Relaxed crystal structures

Gd2NI3 (C2/m), relaxed in r2SCAN+rVV10:
{"group": "C2/m", "cell": {"a": 18.643, "b": 4.003, "c": 11.857, "beta": 122.33}, "sites": [["Gd", "4i", 0.073, 0, 0.4575], ["Gd", "4i", 0.3715, 0, 0.2258], ["N", "4i", 0.0698, 0, 0.6475], ["I", "4i", 0.1638, 0, 0.0126], ["I", "4i", 0.2776, 0, 0.3816], ["I", "4i", 0.4542, 0, 0.7652]]}

ThNI (P4/nmm), relaxed in r2SCAN+rVV10:
{"group": "P4/nmm", "origin": 2, "cell": {"a": 4.108, "c": 9.267}, "sites": [["Th", "2c", 0.25, 0.25, 0.1227], ["N", "2a", 0.75, 0.25, 0], ["I", "2c", 0.25, 0.25, 0.6643]]}

MnZrN (P4/mmm), relaxed in r2SCAN+rVV10:
{"group": "P4/mmm", "cell": {"a": 3.217, "c": 11.201}, "sites": [["Zr", "1a", 0, 0, 0], ["N", "1c", 0.5, 0.5, 0], ["Zr", "2h", 0.5, 0.5, 0.2113], ["N", "2g", 0, 0, 0.1978], ["Mn", "2g", 0, 0, 0.3788], ["Mn", "1d", 0.5, 0.5, 0.5]]}

Mn3Be2N (C2/m), relaxed in r2SCAN+rVV10:
{"group": "C2/m", "cell": {"a": 4.653, "b": 2.714, "c": 10.224, "beta": 98.6}, "sites": [["Mn", "2a", 0, 0, 0], ["Mn", "4i", 0.4303, 0, 0.2189], ["Be", "4i", 0.1413, 0, 0.4235], ["N", "2d", 0, 0.5, 0.5]]}

Mn5Be2CN (Pmm2), relaxed in r2SCAN+rVV10:
{"group": "Pmm2", "cell": {"a": 2.989, "b": 3.036, "c": 11.283}, "sites": [["Be", "1a", 0, 0, -0.0033], ["Be", "1d", 0.5, 0.5, 0], ["N", "1b", 0, 0.5, 0.0775], ["C", "1c", 0.5, 0, 0.9057], ["Mn", "1a", 0, 0, 0.2155], ["Mn", "1d", 0.5, 0.5, 0.3671], ["Mn", "1a", 0, 0, 0.5052], ["Mn", "1d", 0.5, 0.5, 0.6374], ["Mn", "1a", 0, 0, 0.7878]]}

Zr2Mn4BeN2 (I4mm), relaxed in r2SCAN+rVV10:
{"group": "I4mm", "cell": {"a": 3.181, "c": 22.776}, "sites": [["Zr", "2a", 0, 0, 0.943], ["Zr", "2a", 0, 0, 0.5497], ["N", "2a", 0, 0, 0.4513], ["N", "2a", 0, 0, 0.0437], ["Be", "2a", 0, 0, 0.1206], ["Mn", "2a", 0, 0, 0.6758], ["Mn", "2a", 0, 0, 0.2379], ["Mn", "2a", 0, 0, 0.8013], ["Mn", "2a", 0, 0, 0.3621]]}

Zr2Mn4BeN2 (Ama2), relaxed in r2SCAN+rVV10:
{"group": "Ama2", "cell": {"a": 4.491, "b": 4.521, "c": 22.594}, "sites": [["Zr", "4b", 0.25, 0.2466, 0], ["Zr", "4b", 0.25, 0.2477, 0.3931], ["Mn", "4b", 0.25, 0.2086, 0.689], ["Mn", "4b", 0.25, 0.209, 0.2512], ["Mn", "4b", 0.25, 0.2205, 0.8112], ["Mn", "4b", 0.25, 0.2211, 0.1272], ["Be", "4b", 0.25, 0.2362, 0.5716], ["N", "4b", 0.25, 0.247, 0.4942], ["N", "4b", 0.25, 0.2506, 0.9008]]}

Zr2Mn4ZnN2 (I4mm), relaxed in r2SCAN+rVV10:
{"group": "I4mm", "cell": {"a": 3.184, "c": 23.567}, "sites": [["Zr", "2a", 0, 0, 0.9487], ["Zr", "2a", 0, 0, 0.552], ["N", "2a", 0, 0, 0.4566], ["N", "2a", 0, 0, 0.0434], ["Zn", "2a", 0, 0, 0.136], ["Mn", "2a", 0, 0, 0.6929], ["Mn", "2a", 0, 0, 0.2498], ["Mn", "2a", 0, 0, 0.814], ["Mn", "2a", 0, 0, 0.3688]]}

ZrNI (R-3m), relaxed in r2SCAN+rVV10:
{"group": "R-3m", "cell": {"a": 3.725, "c": 31.577}, "sites": [["Zr", "6c", 0, 0, 0.1264], ["N", "6c", 0, 0, 0.1942], ["I", "6c", 0, 0, 0.39]]}
